Trigonal CsKCdS2 from first principles

This crystal was modelled from CsLiCdS2 (P3m1; itself a constructed crystal) by replacing Li by K.

r2SCAN: meta-GGA DFT (VASP), gave the structure
HSE06: hybrid DFT (Quantum ESPRESSO), at the r2SCAN geometry
PBEsol: plane-wave DFT (VASP), relaxed for itself
PET-MAD-S 1.6: machine-learned potential, relaxed for itself

Computing times, on virtual CPUs of a shared Intel Xeon server
Method | k-points | One run
r2SCAN (VASP) | 7×7×3 | not given
PBEsol (VASP) | 7×7×3 | not given
MS2 (GPAW) | 7×7×3 | 2.1 min on 2 CPUs
HLE17 (VASP) | 7×7×3 | not given
HSE06 (Quantum ESPRESSO) | 4×4×2 | not given
RS-DDH (VASP) | 4×4×2 | not given
PET-MAD-S 1.6 | n/a | under 1 s on 1 CPU
One run is the wall time to compute the 5-atom cell from scratch, at fixed geometry with those k-points, plus any analysis of its bands, orbitals and charges, which differs between methods. One run of RS-DDH (VASP) leaves out the run for its permittivity.

A machine-learned potential finds that this structure, once disturbed, distorts and gains at least 96 meV per atom. The formation energy's elemental references include the S8 molecule.

The crystal is trigonal, P3m1 (No. 156), with a = 4.861 Å, c = 7.986 Å. Its sites are K 1b (1/3, 2/3, 0.337); S 1b (1/3, 2/3, 0.711), 1c (2/3, 1/3, 0.282); Cd 1c (2/3, 1/3, 0.596); Cs 1a (0, 0, 0.990).

Property | r2SCAN | HSE06 | PBEsol | PET-MAD-S 1.6
Band gap (eV) | 0.99 | 1.50 | 0.60 | n/a
Formation energy (eV/atom) | −0.971 | n/a | −0.799 | −1.010
Volume per atom (Å³) | 32.69 | n/a | 31.43 | 32.62
Harmonic-mean electron mass (m_e) | 0.255 | n/a | 0.211 | n/a
Harmonic-mean hole mass (m_e) | 2.31 | n/a | 2.09 | n/a
Highest TO phonon at Γ (cm⁻¹) | n/a | n/a | 284 | 286

In r2SCAN the gap is indirect; the valence edge is mainly S p. The hybrid RS-DDH in the program VASP disagrees on the band gap, giving 1.94 eV. HLE17 in the program VASP disagrees on the harmonic-mean electron mass, giving 0.355 m_e.

At 0 K, PBEsol finds it unstable against strain.